Relaxed surfaces of TiHfN2 (R-3m)

Miller indices refer to the conventional cell with roughly a = 3.1 Å, c = 15.1 Å. A slab's termination, or an adsorbate's site, needn't be the most stable one. Unless it was free, the lattice is the bulk crystal's, which may come from another functional.

A (10-14) slab with S added as an adsorbate (Hf8N16STi8), relaxed in RPBE with the first 16 atoms held:
33
Lattice="-6.3044 0 0 -3.1522 -6.2553 0 0 0 21.7075" pbc="T T F"
N -6.304 -3.124 6.232
N -3.152 -3.124 6.232
N -6.304 -0.049 6.213
N -3.152 -0.049 6.213
Hf -7.881 -4.738 6.335
Hf -4.728 -4.738 6.335
Ti -4.728 -1.536 6.444
Ti -1.576 -1.536 6.444
N -7.881 -4.736 8.455
N -4.728 -4.736 8.455
Hf -6.304 -3.131 8.529
Hf -3.152 -3.131 8.529
N -4.728 -1.534 8.468
N -1.576 -1.534 8.468
Ti -6.304 -0.034 8.478
Ti -3.152 -0.034 8.478
Ti -7.88 -4.706 10.711
Ti -4.728 -4.731 10.666
N -6.302 -3.151 10.746
N -3.155 -3.151 10.746
Hf -4.728 -1.498 10.715
Hf -1.576 -1.494 10.679
N -6.309 -6.204 10.794
N -3.147 -6.204 10.794
N -4.728 -4.58 12.716
Ti -6.33 -3.167 12.735
Ti -3.126 -3.167 12.735
N -1.576 -1.714 12.816
N -7.88 -4.682 12.988
N -4.728 -1.57 12.977
Hf -6.257 -6.235 13.167
Hf -3.199 -6.235 13.167
S -4.727 -6.187 15.186

A (10-14) slab with S added as an adsorbate (Hf8N16STi8), relaxed in RPBE with the first 16 atoms held:
33
Lattice="-6.3044 0 0 -3.1522 -6.2553 0 0 0 21.7075" pbc="T T F"
N -6.304 -3.124 6.232
N -3.152 -3.124 6.232
N -6.304 -0.049 6.213
N -3.152 -0.049 6.213
Hf -7.881 -4.738 6.335
Hf -4.728 -4.738 6.335
Ti -4.728 -1.536 6.444
Ti -1.576 -1.536 6.444
N -7.881 -4.736 8.455
N -4.728 -4.736 8.455
Hf -6.304 -3.131 8.529
Hf -3.152 -3.131 8.529
N -4.728 -1.534 8.468
N -1.576 -1.534 8.468
Ti -6.304 -0.034 8.478
Ti -3.152 -0.034 8.478
N -3.152 -6.206 10.695
Ti -7.951 -4.707 10.679
Ti -4.658 -4.707 10.679
Hf -4.755 -1.506 10.69
Hf -1.55 -1.506 10.69
N -6.304 -6.198 10.776
N -6.304 -3.164 10.775
N -3.152 -3.132 10.765
Ti -3.152 -3.182 12.759
Ti -6.304 -3.134 12.756
Hf -6.304 -6.216 12.916
N -7.873 -4.644 12.863
N -4.736 -4.644 12.863
N -4.713 -1.608 12.909
N -1.591 -1.608 12.909
Hf -3.152 -6.252 13.383
S -3.152 -6.15 15.653
